Relaxed structures: amorphous SiO2/HfO2 with an oxide layer of 75% Pr and 25% Ta

Each slab has the added oxide between SiO2 below and HfO2 above. Learned potentials melted, quenched and relaxed it. DFT then relaxed only its middle, for up to 12 steps.

A slab (Hf24O110Pr6Si24Ta2), relaxed in r2SCAN:
166
Lattice="10.5 0 0 0 10.5 0 0 0 29" pbc="T T F"
O 1.002 2.716 5.049
O 2.104 0.169 5.112
O 2.278 7.878 5.07
O 9.487 4.816 5.166
O 1.642 5.239 5.177
O 3.65 2.209 5.314
O 10.461 9.365 5.373
Si 0.465 4.179 5.591
Si 2.14 1.703 5.663
Si 1.547 9.244 5.652
O 7.857 9.764 5.719
O 6.905 5.936 5.814
O 4.192 6.049 5.756
Si 2.596 6.413 5.776
O 9.032 7.354 5.757
O 5.622 3.816 5.913
Si 8.516 5.862 6.027
O 6.033 1.217 6.085
Si 9.152 8.893 6.185
Si 4.952 2.414 6.261
Si 5.515 5.344 6.428
Si 6.982 0.121 6.788
O 0.287 3.91 7.181
O 2.01 1.713 7.3
O 2.138 6.531 7.33
O 1.738 9.137 7.256
O 8.753 5.523 7.591
O 6.092 9.52 7.618
O 8.085 0.843 7.771
O 4.447 2.524 7.812
O 9.304 9.105 7.82
O 5.449 5.414 8.065
O 3.814 0.083 8.18
Si 2.284 7.912 8.153
Si 3.244 1.565 8.342
Si 9.769 4.477 8.281
O 3.886 8.082 8.401
Si 4.805 9.402 8.589
Si 8.881 10.321 8.805
O 9.058 3.342 9.166
O 0.134 5.376 9.31
O 1.384 7.756 9.477
O 10.08 0.433 9.709
Si 5.542 5.18 9.653
O 2.703 1.914 9.8
O 7.917 9.698 9.944
O 6.961 4.555 10.069
O 5.316 9.504 10.088
O 4.289 4.298 10.206
Si 0.795 6.462 10.301
Si 8.143 3.545 10.493
O 5.437 6.518 10.528
O 7.431 2.089 10.728
O 2.145 5.768 10.892
Si 6.683 9.398 10.905
Si 10.472 0.407 11.301
Si 2.369 1.987 11.366
Si 3.281 4.795 11.39
O 10.301 6.848 11.475
O 0.77 1.826 11.624
O 6.985 8.019 11.692
O 8.866 4.026 11.853
O 0.838 9.736 11.874
O 2.698 3.422 12.031
Si 5.536 7.162 12.032
O 6.526 0.037 12.051
Si 7.574 1.243 12.088
O 9.123 0.728 12.244
O 3.309 0.998 12.2
O 4.345 8.175 12.165
O 4.077 5.418 12.634
Pr 8.639 6.332 12.853
Pr 2.808 9.406 13.122
O 7.253 2.083 13.415
O 6.098 6.5 13.421
Pr 4.761 2.048 13.752
Pr 9.504 2.645 13.961
O 4.631 10.447 14.437
O 8.719 4.644 14.59
Ta 4.278 5.811 14.581
O 9.783 7.4 14.673
O 2.537 5.276 14.842
O 3.725 7.655 14.805
O 5.521 4.176 14.865
O 3 2.226 15.333
O 1.735 9.436 15.325
O 10.219 0.886 15.543
Pr 1.384 7.062 15.836
Hf 7.227 4.41 15.862
O 7.548 9.54 15.93
Pr 5.156 9.135 16.044
O 8.046 2.454 16.094
O 7.263 6.459 16.093
Hf 8.662 7.799 16.244
Si 0.725 10.289 16.226
O 4.582 6.026 16.545
Hf 8.469 0.619 16.833
O 10.181 9.25 16.923
Ta 3.031 2.188 17.139
O 4.281 0.549 17.336
O 10.001 6.575 17.302
O 1.551 0.603 17.434
O 4.389 3.392 17.624
O 1.666 3.479 17.718
O 6.845 4.532 17.951
O 6.846 0.655 18.163
Hf 4.867 5.214 18.244
O 1.751 7.573 18.261
O 8.245 8.312 18.474
O 9.47 0.632 18.639
O 4.888 7.526 18.724
Hf 10.164 7.419 19.044
Hf 4.752 0.59 19.268
O 3.063 1.758 19.333
Hf 1.324 0.513 19.488
O 3.249 5.442 19.489
Hf 1.694 4.095 19.583
Hf 6.787 7.655 19.609
Hf 3.041 7.668 19.664
O 3.197 9.672 19.683
Hf 7.878 1.036 19.796
O 8.595 2.811 19.793
Hf 7.693 4.501 19.752
O 8.548 6.256 19.819
O 0.584 5.735 20.036
O 5.906 2.077 20.141
O 5.977 5.714 20.11
O 0.453 9.21 20.094
O 6.024 9.475 20.142
O 0.71 2.335 20.166
O 1.892 0.577 21.746
O 7.139 0.573 21.734
O 7.142 4.08 21.737
O 1.892 7.57 21.746
O 7.14 7.572 21.741
O 1.895 4.075 21.753
O 4.612 0.566 21.934
O 9.867 0.576 21.936
O 4.617 4.069 21.943
O 9.868 4.072 21.94
O 4.616 7.566 21.94
O 9.867 7.574 21.934
Hf 0.485 2.324 22.235
Hf 5.728 2.318 22.218
Hf 0.486 5.823 22.231
Hf 5.734 5.819 22.228
Hf 0.483 9.323 22.226
Hf 5.729 9.318 22.223
Hf 3.148 0.565 23.331
Hf 8.395 0.573 23.32
Hf 3.151 4.066 23.336
Hf 8.395 4.072 23.323
Hf 3.148 7.564 23.331
Hf 8.398 7.573 23.323
O 1.856 2.317 23.709
O 7.103 2.325 23.686
O 1.856 5.825 23.708
O 7.105 5.824 23.702
O 9.545 5.825 23.749
O 1.856 9.322 23.697
O 7.104 9.328 23.692
O 9.545 9.323 23.749
O 4.299 2.312 23.753
O 9.543 2.321 23.755
O 4.299 5.814 23.758
O 4.299 9.315 23.756

A slab (Hf24O110Pr6Si24Ta2), relaxed in r2SCAN:
166
Lattice="10.5 0 0 0 10.5 0 0 0 29" pbc="T T F"
O 3.56 4.599 5.008
O 1.228 3.155 5.211
O 5.62 2.829 5.334
O 6.222 5.467 5.262
O 1.014 5.761 5.361
O 0.452 0.403 5.605
O 6.392 0.08 5.719
Si 5.069 4.354 5.654
Si 2.032 4.522 5.66
O 8.871 6.285 5.676
O 6.923 8.059 5.783
O 0.21 8.219 5.865
Si 7.275 6.494 6.017
Si 0.953 1.858 6.172
Si 10.4 6.647 6.162
Si 6.131 1.59 6.286
Si 10.399 9.663 6.538
Si 7.186 9.444 6.598
O 8.786 9.761 6.708
O 2.431 1.623 6.781
O 7.603 1.926 6.845
O 10.278 2.245 7.226
O 4.848 4.446 7.261
O 2.263 4.556 7.271
O 5.017 1.381 7.439
O 8.531 4.134 7.601
O 7.056 6.276 7.608
Si 8.781 2.547 7.733
O 0.083 6.417 7.772
Si 3.51 1.493 7.973
O 0.661 9.747 7.983
O 6.623 9.384 8.133
Si 3.548 4.322 8.23
Si 7.683 5.137 8.539
O 3.064 0.186 8.783
O 3.448 2.837 8.878
Si 1.569 10.241 9.205
O 8.868 2.168 9.31
O 3.643 5.446 9.34
Si 10.162 6.586 9.342
O 8.804 5.719 9.54
O 6.613 4.595 9.653
Si 6.207 8.747 9.67
O 4.579 8.757 9.814
O 0.839 1.045 9.851
O 0.843 5.652 9.985
O 9.885 7.978 10.062
O 6.545 7.184 10.202
O 1.891 9.078 10.247
Si 10.079 1.879 10.4
O 6.931 9.653 10.811
Si 3.523 5.591 10.934
Si 6.455 5.703 10.909
Si 3.329 8.634 10.889
O 0.07 3.319 11.021
Si 0.856 4.713 11.274
O 3.062 7.076 11.26
O 9.296 1.08 11.525
O 2.477 4.447 11.539
O 4.984 5.355 11.562
Pr 9.097 9.203 11.868
O 7.455 5.283 12.096
O 3.633 9.483 12.186
Pr 7.6 2.768 12.258
O 5.371 2.139 12.535
O 0.248 5.638 12.471
Pr 5.611 10.385 12.79
O 1.104 8.18 13.169
O 7.783 0.857 13.648
Si 0.977 6.602 13.595
O 2.518 6.02 13.741
O 7.833 8.29 13.664
Pr 3.299 2.75 13.758
O 9.029 3.642 13.882
O 10.097 10.119 13.985
O 1.148 3.205 14.25
Pr 8.398 5.864 14.26
O 2.523 0.544 14.366
O 5.416 7.145 14.394
Ta 1.419 9.594 14.584
Si 8.896 0.481 14.759
Si 10.203 3.192 14.947
O 0.042 6.551 14.872
Ta 3.73 6.806 14.961
O 5.353 9.822 14.976
O 9.726 1.696 15.419
O 2.905 8.433 15.439
Hf 6.823 8.546 15.407
O 4.747 2.347 15.48
O 8.114 10.136 15.922
O 3.859 5.435 16.134
O 7.434 6.753 16.147
O 7.043 3.909 16.152
O 10.159 4.166 16.265
O 0.892 9.758 16.324
Si 5.85 2.871 16.514
Pr 4.071 10.444 16.837
O 6.102 9.091 17.434
O 6.127 1.506 17.488
O 5.123 3.717 17.717
Hf 7.271 5.412 17.716
O 2.129 1.13 17.834
Hf 0.464 5.177 17.806
O 2.167 3.938 17.917
O 2.081 6.522 17.865
O 9.148 1.288 17.989
O 9.16 6.174 17.971
O 5.531 6.375 17.991
Hf 0.355 0.117 18.102
O 9.22 9.195 18.087
Hf 7.575 10.394 18.16
Hf 3.751 5.21 18.252
O 3.827 8.901 18.765
O 7.432 3.768 19.046
O 0 3.919 19.239
Hf 2.27 2.476 19.337
Hf 5.609 7.942 19.284
Hf 5.584 2.592 19.433
Hf 9.095 7.679 19.4
Hf 2.196 7.823 19.419
O 0.864 9.236 19.381
Hf 9.059 2.624 19.458
O 4.009 1.303 19.747
O 7.297 9.056 19.673
O 3.915 3.836 19.796
O 7.378 6.53 19.751
O 7.298 1.264 19.855
O 0.438 1.392 19.859
O 0.384 6.627 19.852
O 3.882 6.564 19.891
O 2.141 2.449 21.507
O 5.643 2.453 21.504
O 9.135 2.455 21.508
O 2.157 7.698 21.5
O 5.65 7.702 21.5
O 9.143 7.703 21.506
O 2.149 5.171 21.699
O 5.649 5.173 21.702
O 9.149 5.177 21.709
O 2.146 10.423 21.696
O 5.649 10.426 21.695
O 9.147 10.425 21.698
Hf 0.396 1.039 21.989
Hf 3.897 1.04 21.984
Hf 7.397 1.045 21.987
Hf 0.401 6.287 21.989
Hf 3.901 6.289 21.986
Hf 7.397 6.293 21.992
Hf 2.147 3.703 23.092
Hf 5.646 3.703 23.092
Hf 9.145 3.704 23.096
Hf 2.151 8.951 23.085
Hf 5.65 8.954 23.084
Hf 9.148 8.956 23.09
O 0.391 2.407 23.462
O 3.896 2.409 23.459
O 7.39 2.411 23.465
O 0.401 4.849 23.522
O 3.895 4.853 23.517
O 7.396 4.854 23.521
O 0.406 7.657 23.456
O 3.904 7.66 23.457
O 7.394 7.662 23.464
O 0.399 10.098 23.515
O 3.898 10.102 23.509
O 7.4 10.105 23.512

A slab (Hf24O110Pr6Si24Ta2), relaxed in r2SCAN:
166
Lattice="10.5 0 0 0 10.5 0 0 0 29" pbc="T T F"
O 8.038 7.598 5.03
O 1.297 8.131 5.116
O 9.515 9.741 5.053
O 1.614 5.299 5.233
O 1.598 0.231 5.28
O 8.597 4.931 5.416
O 2.584 2.646 5.53
O 6.602 9.758 5.509
Si 0.568 9.525 5.613
Si 8.099 9.102 5.66
O 4.185 0.449 5.991
O 0.085 3.268 6.028
Si 1.607 3.85 6.038
Si 8.619 6.443 5.994
Si 1.216 6.733 5.957
Si 2.69 1.112 6.113
O 10.165 6.702 6.396
Si 9.147 3.828 6.492
Si 5.559 10.349 6.649
O 7.977 2.748 6.658
O 0.426 9.484 7.24
O 2.138 6.81 7.292
O 8.351 9.051 7.272
O 6.371 1.012 7.396
O 7.773 6.522 7.367
O 2.039 4.202 7.556
O 2.243 1.185 7.682
O 9.152 0.88 7.858
Si 7.746 1.691 7.853
O 5.19 9.317 7.881
O 9.245 4.48 8
Si 9.56 9.828 8.028
Si 2.451 5.575 8.304
Si 8.066 5.465 8.548
O 4.051 5.562 8.55
O 6.657 4.666 8.627
Si 2.281 1.169 9.292
Si 4.751 9.713 9.39
O 7.487 1.981 9.468
Si 5.344 5.198 9.469
O 9.782 9.17 9.495
O 3.649 0.38 9.601
O 1.645 5.824 9.667
O 0.961 0.454 9.893
O 8.535 6.167 9.893
O 2.266 2.567 10.114
O 4.189 8.39 10.091
O 6.053 10.329 10.106
O 5.966 6.442 10.333
O 4.892 4.03 10.496
Si 0.458 9.576 10.558
Si 6.862 1.087 10.676
O 1.78 8.749 10.878
Si 7.447 6.654 10.99
Si 1.593 5.947 11.28
O 7.738 8.199 11.328
Si 3.264 8.297 11.43
O 7.921 0.33 11.646
O 5.969 1.974 11.725
Si 2.013 2.857 11.719
O 2.968 6.712 11.812
Si 4.986 3.285 11.921
O 1.628 4.432 11.886
O 0.262 6.537 11.926
O 10.099 9.604 11.957
Si 8.482 9.36 12.138
O 7.645 5.647 12.227
O 3.523 2.758 12.397
O 0.9 2.063 12.52
O 3.939 8.995 12.697
O 5.503 4.259 13.102
Si 6.625 5.445 13.522
Pr 10.316 5.275 13.747
O 8.231 9.261 13.712
O 5.872 6.826 13.772
Pr 6.04 0.088 14.047
Pr 10.176 0.751 14.086
O 7.838 1.415 14.317
O 1.88 0.066 14.55
O 7.648 4.754 14.546
O 1.908 5.677 14.64
Pr 3.753 7.396 14.556
O 9.134 6.953 14.741
O 4.449 1.71 14.979
Pr 3.27 3.93 15.403
O 10.282 2.679 15.525
O 4.345 9.522 15.602
Ta 3.112 0.541 15.778
Ta 8.489 8.269 15.799
Pr 8.008 2.991 15.859
O 4.7 5.685 15.853
O 9.898 9.524 15.876
O 6.914 9.44 15.954
O 2.251 2.134 16.595
O 7.155 7.323 17.286
O 9.616 4.424 17.442
O 9.59 7.621 17.436
O 2.194 10.247 17.378
Hf 0.432 2.698 17.534
O 1.708 4.467 17.519
O 4.572 0.724 17.609
O 7.208 1.171 17.557
O 4.367 3.895 17.602
O 1.642 7.599 17.637
O 4.54 7.722 17.596
Hf 5.593 9.402 17.613
O 6.852 4.111 17.668
Hf 5.493 5.85 17.662
O 10.158 0.81 17.773
Hf 0.363 9.374 17.805
Hf 0.388 5.996 18.023
Hf 5.612 2.394 18.216
Hf 2.997 0.585 19.132
Hf 8.476 0.827 19.088
Hf 2.976 4.101 19.139
Hf 3.062 7.712 19.11
Hf 8.153 7.669 19.094
O 9.409 2.642 19.176
Hf 8.269 4.318 19.156
O 4.081 5.874 19.172
O 9.337 9.407 19.207
O 6.814 9.359 19.294
O 1.61 2.418 19.38
O 9.416 6.024 19.438
O 4.14 9.441 19.355
O 6.828 5.986 19.542
O 4.141 2.347 19.582
O 1.596 5.898 19.63
O 1.555 9.452 19.609
O 6.931 2.475 19.699
O 2.736 0.689 21.234
O 7.987 0.688 21.238
O 2.734 4.189 21.236
O 7.986 4.188 21.24
O 2.737 7.689 21.233
O 7.988 7.687 21.239
O 0.208 0.688 21.427
O 5.459 0.689 21.431
O 0.206 4.189 21.431
O 5.456 4.186 21.43
O 0.208 7.689 21.43
O 5.461 7.687 21.43
Hf 1.322 2.44 21.718
Hf 6.574 2.439 21.723
Hf 1.322 5.94 21.717
Hf 6.573 5.937 21.721
Hf 1.324 9.439 21.715
Hf 6.575 9.438 21.72
Hf 3.987 0.687 22.82
Hf 9.239 0.687 22.822
Hf 3.986 4.186 22.821
Hf 9.237 4.188 22.825
Hf 3.987 7.687 22.818
Hf 9.238 7.688 22.823
O 2.691 2.44 23.193
O 5.133 2.437 23.248
O 7.943 2.44 23.198
O 10.385 2.437 23.244
O 2.69 5.943 23.192
O 5.131 5.936 23.243
O 7.941 5.94 23.197
O 10.384 5.939 23.245
O 2.692 9.441 23.19
O 5.133 9.437 23.243
O 7.942 9.441 23.196
O 10.385 9.438 23.243

A slab (Hf24O110Pr6Si24Ta2), relaxed in r2SCAN:
166
Lattice="10.5 0 0 0 10.5 0 0 0 30" pbc="T T F"
O 3.55 8.438 5.423
O 6.117 7.909 5.484
O 0.806 8.001 5.617
O 8.722 7.001 5.655
O 2.307 5.9 5.864
Si 2.321 7.546 6.045
O 5.354 0.035 6.082
O 6.654 5.325 6.125
Si 4.986 8.916 6.109
Si 7.18 6.887 6.215
O 6.625 2.439 6.487
Si 10.06 7.42 6.521
Si 6.469 0.862 7.007
O 7.717 10.283 6.951
O 0.992 3.598 7.058
Si 6.401 3.985 7.068
Si 1.484 5.181 7.112
O 0.138 6.085 7.282
O 4.889 4.062 7.637
O 9.618 8.591 7.573
O 7.299 7.582 7.701
O 2.421 7.739 7.66
O 4.834 8.659 7.716
Si 8.091 9.01 7.938
O 7.447 4.266 8.267
O 2.571 5.163 8.338
Si 1.266 2.675 8.393
O 0.709 1.144 8.505
Si 3.432 8.661 8.51
O 2.777 10.134 8.502
O 6.251 1.048 8.632
O 2.889 2.609 8.584
Si 3.678 4.028 8.704
O 7.831 9.532 9.43
Si 1.544 0.122 9.46
O 0.748 3.527 9.644
O 3.462 7.749 9.84
Si 6.663 0.075 9.896
Si 7.548 4.071 9.891
O 0.539 9.458 9.956
O 4.095 4.894 10.121
O 8.795 3.072 10.275
O 8.02 5.571 10.35
O 5.388 9.675 10.386
O 6.276 3.508 10.644
Si 3.947 6.429 10.675
O 2.137 0.795 10.798
Si 10.239 3.42 10.889
O 9.863 7.372 10.926
O 5.402 7.009 11.187
O 7.302 0.684 11.278
Si 0.014 8.776 11.318
Si 9.111 6.034 11.423
O 10.239 4.872 11.603
Si 5.424 8.586 11.624
O 0.272 2.281 11.907
O 2.897 6.49 11.941
Si 1.826 1.771 12.069
O 2.875 2.956 12.146
O 9.41 9.655 12.15
O 1.292 8.615 12.342
O 6.793 8.905 12.443
Si 7.868 10.157 12.444
O 4.056 8.833 12.492
Pr 5.072 3.373 12.576
O 8.385 6.238 12.845
Si 2.729 7.902 12.766
O 1.884 0.877 13.452
O 4.832 5.265 13.822
O 7.863 0.329 13.898
Si 9.002 5.906 14.319
O 2.598 7.692 14.344
O 9.683 4.442 14.451
O 6.408 3.315 14.642
O 10.293 6.86 14.552
O 3.875 2.25 14.771
Si 2.387 1.571 14.883
Pr 1.467 5.27 14.945
Pr 0.404 9.171 14.984
O 5.517 0.025 15.171
O 1.363 2.762 15.253
O 7.656 5.981 15.265
Ta 5.888 5.278 15.351
O 8.677 8.783 15.457
Ta 7.369 10.025 15.686
O 2.462 0.285 15.88
Hf 5.521 2.006 15.925
Pr 9.574 2.712 16.061
Pr 3.952 8.83 16.119
O 4.904 6.591 16.183
O 10.264 0.543 16.316
O 7.452 1.202 16.583
O 1.56 8.074 16.708
O 0.651 4.832 16.929
O 6.345 8.799 16.882
O 5.805 4.086 16.968
O 5.022 1.456 17.776
Pr 1.202 0.726 18.117
O 10.201 2.785 18.312
O 3.065 9.408 18.419
O 7.945 6.05 18.495
O 2.42 2.777 18.59
O 2.718 5.936 18.569
Hf 1.644 7.766 18.61
Hf 6.911 7.946 18.628
O 8.053 9.775 18.585
O 7.443 2.673 18.819
Hf 1.118 4.386 18.763
Hf 6.536 4.545 18.821
Hf 6.529 0.775 18.924
O 0.262 6.42 19.249
O 0.337 9.142 19.239
O 5.555 6.507 19.263
O 5.699 9.269 19.525
O 4.949 4.105 19.925
Hf 3.641 2.544 20.139
Hf 9.107 2.603 20.082
O 10.275 0.991 20.167
Hf 3.848 5.918 20.166
Hf 9.106 5.982 20.202
Hf 3.889 9.766 20.207
Hf 9.239 9.796 20.206
O 5.054 1.061 20.308
O 10.252 4.257 20.358
O 8.128 7.863 20.509
O 2.552 0.8 20.616
O 7.718 4.452 20.632
O 2.889 7.829 20.557
O 7.779 0.855 20.665
O 2.527 4.347 20.686
O 3.743 2.612 22.304
O 8.992 2.61 22.302
O 3.744 6.101 22.302
O 8.992 6.106 22.302
O 3.746 9.602 22.298
O 8.999 9.604 22.302
O 1.213 2.605 22.493
O 6.464 2.607 22.496
O 1.214 6.104 22.493
O 6.465 6.104 22.498
O 1.219 9.605 22.5
O 6.469 9.603 22.491
Hf 2.33 0.856 22.783
Hf 7.582 0.857 22.778
Hf 2.333 4.356 22.785
Hf 7.582 4.356 22.785
Hf 2.333 7.853 22.78
Hf 7.585 7.854 22.784
Hf 4.995 2.605 23.889
Hf 10.244 2.605 23.887
Hf 4.996 6.103 23.89
Hf 10.247 6.104 23.887
Hf 4.998 9.602 23.882
Hf 10.245 9.604 23.889
O 0.889 0.856 24.312
O 3.699 0.857 24.254
O 6.14 0.852 24.303
O 8.946 0.858 24.255
O 0.893 4.352 24.31
O 3.7 4.362 24.263
O 6.144 4.351 24.314
O 8.951 4.362 24.26
O 0.895 7.852 24.31
O 3.702 7.855 24.253
O 6.145 7.856 24.311
O 8.953 7.857 24.259

A slab (Hf24O110Pr6Si24Ta2), relaxed in r2SCAN:
166
Lattice="10.5 0 0 0 10.5 0 0 0 30" pbc="T T F"
O 10.174 3.996 5.478
O 0.719 6.55 5.546
O 10.313 9.225 5.639
O 7.575 3.194 5.78
O 9.475 1.37 5.869
O 2.319 4.42 5.857
O 6.128 1.006 5.956
O 4.923 3.544 6.131
Si 0.816 5 6.11
Si 9.132 2.937 6.187
Si 0.765 8.012 6.25
O 2.261 8.677 6.31
O 4.152 6.164 6.399
Si 10.264 0.127 6.523
Si 6.217 2.586 6.457
O 5.412 8.695 6.533
Si 3.755 4.588 6.629
O 3.888 0.28 6.709
O 1.303 0.606 6.739
Si 5.433 10.312 6.85
Si 2.505 10.096 7.112
Si 4.936 7.294 7.275
O 0.504 5.069 7.708
O 6.242 6.45 7.722
O 9.269 3.171 7.791
O 0.287 7.834 7.794
O 9.679 10.195 7.986
O 6.409 2.52 8.082
O 8.171 8.088 8.144
O 3.454 4.271 8.193
O 6.099 10.469 8.333
Si 9.619 8.668 8.544
Si 9.75 4.507 8.576
O 4.032 7.667 8.579
O 8.523 5.543 8.702
Si 7.463 6.754 8.715
O 2.544 9.824 8.704
Si 6.594 1.3 9.144
Si 3.43 8.782 9.594
Si 3.118 4.445 9.727
O 8.069 1.384 9.757
O 10.249 4.157 10.047
O 2.16 5.7 10.043
O 2.235 3.113 10.193
O 6.873 6.828 10.191
O 9.736 8.605 10.177
O 5.587 1.357 10.445
O 4.7 9.381 10.384
O 10.458 1.653 10.732
O 4.452 4.614 10.66
O 2.466 8.161 10.737
Si 0.678 3.099 10.808
Si 8.886 1.411 11.168
Si 4.86 0.184 11.338
Si 2.202 6.683 11.325
Si 7.346 6.58 11.724
Si 9.193 8.919 11.697
O 3.376 0.627 11.791
O 8.665 10.43 11.797
O 8.284 5.37 12.053
Si 4.734 5.321 12.173
O 0.855 6.612 12.175
O 7.95 8.011 12.166
O 0.908 3.546 12.333
O 3.373 6.205 12.344
O 8.406 2.354 12.361
O 5.897 6.423 12.502
Pr 3.134 2.751 12.595
O 5.565 10.374 12.763
O 10.285 8.794 12.872
O 4.851 4.087 13.143
Si 0.546 7.507 13.529
Pr 9.493 4.214 13.588
Pr 3.367 9.976 14.057
Pr 7.115 0.986 14.204
O 2.368 1.517 14.214
O 1.84 8.118 14.243
O 10.201 6.474 14.435
O 7.812 3.2 14.948
O 10.241 2.176 15.154
O 7.278 9.236 15.173
O 5.179 1.693 15.423
O 7.937 5.693 15.504
Pr 6.049 7.348 15.455
O 5.529 4.773 15.652
O 4.01 8.287 15.703
Si 7.071 4.362 15.805
Hf 1.434 1.639 15.961
O 1.955 10.251 16.049
O 8.246 0.903 16.368
O 10.306 8.422 16.409
O 2.717 3.198 16.453
Hf 9.728 6.374 16.527
Hf 2.109 8.294 16.52
O 9.944 4.317 16.564
Hf 4.747 3.095 16.709
O 1.362 6.321 16.709
Hf 8.618 9.406 16.712
Ta 9.079 2.575 16.871
O 7.069 3.558 17.244
O 7.796 7.544 17.283
O 0.173 1.743 17.661
Hf 2.117 4.771 17.746
O 4.032 5.149 17.882
O 2.699 8.731 18.293
O 4.687 2.42 18.58
O 9.718 6.198 18.573
O 8.747 9.777 18.615
O 8.774 2.681 18.811
O 1.747 3.274 19.107
Hf 7.812 6.952 19.317
O 6.334 5.639 19.513
O 2.164 5.815 19.457
Hf 0.027 2.279 19.799
Hf 4.232 5.931 19.837
Pr 6.706 3.129 19.893
O 6.793 8.496 19.891
O 1.654 0.865 19.977
O 6.735 0.847 20.084
Hf 3.249 2.216 20.097
Hf 2.601 9.36 20.184
Hf 0.364 6.274 20.303
Ta 7.895 10.007 20.275
O 10.116 4.214 20.643
O 4.075 7.763 20.596
O 1.245 8.019 20.581
O 4.074 0.542 20.671
O 9.463 0.731 20.696
O 4.301 4.078 20.654
O 9.215 7.54 20.67
O 2.871 2.491 22.283
O 8.122 2.493 22.288
O 2.863 5.976 22.286
O 8.113 5.977 22.288
O 2.87 9.48 22.285
O 8.122 9.48 22.286
O 0.145 2.482 22.478
O 5.396 2.486 22.48
O 0.139 5.979 22.482
O 5.388 5.985 22.487
O 0.146 9.477 22.474
O 5.392 9.482 22.481
Hf 4.281 0.735 22.769
Hf 9.532 0.729 22.768
Hf 4.275 4.233 22.773
Hf 9.522 4.229 22.773
Hf 4.275 7.732 22.773
Hf 9.527 7.728 22.77
Hf 1.613 2.482 23.866
Hf 6.864 2.485 23.87
Hf 1.608 5.977 23.869
Hf 6.859 5.982 23.873
Hf 1.612 9.477 23.865
Hf 6.862 9.482 23.867
O 2.903 0.734 24.234
O 8.155 0.734 24.234
O 2.899 4.231 24.244
O 8.149 4.233 24.249
O 2.9 7.73 24.241
O 8.152 7.73 24.239
O 0.464 0.727 24.293
O 5.715 0.733 24.296
O 0.458 4.229 24.299
O 5.708 4.233 24.302
O 0.461 7.73 24.298
O 5.711 7.737 24.303
